Relaxed crystal structures

KSb(PO4)2 (R-3), relaxed in r2SCAN:
{"group": "R-3", "cell": {"a": 4.783, "c": 25.411}, "sites": [["Sb", "3a", 0, 0, 0], ["K", "3b", 0, 0, 0.5], ["P", "6c", 0, 0, 0.2644], ["O", "6c", 0, 0, 0.2063], ["O", "18f", 0.3503, 0.0454, 0.0459]]}

WO(PO4) (P4/n), relaxed in r2SCAN:
{"group": "P4/n", "origin": 2, "cell": {"a": 6.268, "c": 4.063}, "sites": [["W", "2c", 0.25, 0.25, 0.2044], ["P", "2b", 0.25, 0.75, 0.5], ["O", "2c", 0.25, 0.25, 0.7794], ["O", "8g", 0.3047, 0.557, 0.2851]]}

TaMoO2(PO4)2 (P4/n), relaxed in r2SCAN:
{"group": "P4/n", "origin": 2, "cell": {"a": 6.321, "c": 8.177}, "sites": [["Mo", "2c", 0.25, 0.25, 0.11], ["Ta", "2c", 0.25, 0.25, 0.6023], ["P", "4f", 0.25, 0.75, 0.2492], ["O", "2c", 0.25, 0.25, 0.9016], ["O", "2c", 0.25, 0.25, 0.3854], ["O", "8g", 0.2963, 0.5577, 0.1433], ["O", "8g", 0.2918, 0.5557, 0.6422]]}

ReO(PO4) (P4/n), relaxed in r2SCAN:
{"group": "P4/n", "origin": 2, "cell": {"a": 6.084, "c": 4.447}, "sites": [["Re", "2c", 0.25, 0.25, 0.1856], ["P", "2b", 0.25, 0.75, 0.5], ["O", "2c", 0.25, 0.25, 0.812], ["O", "8g", 0.3179, 0.5559, 0.3003]]}

ReO(PO4) (P4/n), no spin, relaxed in r2SCAN:
{"group": "P4/n", "origin": 2, "cell": {"a": 6.413, "c": 3.765}, "sites": [["Re", "2c", 0.25, 0.25, 0.2812], ["P", "2b", 0.25, 0.75, 0.5], ["O", "2c", 0.25, 0.25, 0.7793], ["O", "8g", 0.2802, 0.5549, 0.2718]]}

NbMoO2(PO4)2 (P4), relaxed in r2SCAN:
{"group": "P4", "cell": {"a": 6.301, "c": 4.165}, "sites": [["Nb", "1a", 0, 0, 0.217], ["Mo", "1b", 0.5, 0.5, 0.8052], ["P", "2c", 0, 0.5, 0.5084], ["O", "1a", 0, 0, 0.7972], ["O", "1b", 0.5, 0.5, 0.2095], ["O", "4d", 0.0446, 0.3081, 0.2935], ["O", "4d", 0.4535, 0.1944, 0.7166]]}

TiMoO2(PO4)2 (P4/n), relaxed in r2SCAN:
{"group": "P4/n", "origin": 2, "cell": {"a": 6.251, "c": 8.445}, "sites": [["Mo", "2c", 0.25, 0.25, 0.1286], ["Ti", "2c", 0.25, 0.25, 0.5861], ["P", "4f", 0.25, 0.75, 0.2634], ["O", "2c", 0.25, 0.25, 0.9291], ["O", "2c", 0.25, 0.25, 0.3847], ["O", "8g", 0.2813, 0.5554, 0.1508], ["O", "8g", 0.2843, 0.551, 0.6397]]}

HfMoO2(PO4)2 (P4/n), relaxed in r2SCAN:
{"group": "P4/n", "origin": 2, "cell": {"a": 6.434, "c": 8.104}, "sites": [["Mo", "2c", 0.25, 0.25, 0.1275], ["Hf", "2c", 0.25, 0.25, 0.6072], ["P", "4f", 0.25, 0.75, 0.2453], ["O", "2c", 0.25, 0.25, 0.9123], ["O", "2c", 0.25, 0.25, 0.3658], ["O", "8g", 0.276, 0.5545, 0.1351], ["O", "8g", 0.2797, 0.5588, 0.6493]]}

TaVO2(PO4)2 (P4/n), no spin, relaxed in r2SCAN:
{"group": "P4/n", "origin": 2, "cell": {"a": 6.224, "c": 8.313}, "sites": [["V", "2c", 0.25, 0.25, 0.1122], ["Ta", "2c", 0.25, 0.25, 0.5981], ["P", "4f", 0.25, 0.75, 0.2431], ["O", "2c", 0.25, 0.25, 0.9205], ["O", "2c", 0.25, 0.25, 0.3872], ["O", "8g", 0.2864, 0.5505, 0.1398], ["O", "8g", 0.2876, 0.5556, 0.6477]]}

TaVO2(PO4)2 (P4/n), relaxed in r2SCAN:
{"group": "P4/n", "origin": 2, "cell": {"a": 6.205, "c": 8.381}, "sites": [["Ta", "2c", 0.25, 0.25, 0.3454], ["V", "2c", 0.25, 0.25, 0.864], ["P", "2a", 0.25, 0.75, 0], ["P", "2b", 0.25, 0.75, 0.5], ["O", "2c", 0.25, 0.25, 0.1376], ["O", "2c", 0.25, 0.25, 0.6733], ["O", "8g", 0.3001, 0.5558, 0.3952], ["O", "8g", 0.2779, 0.5509, 0.8935]]}
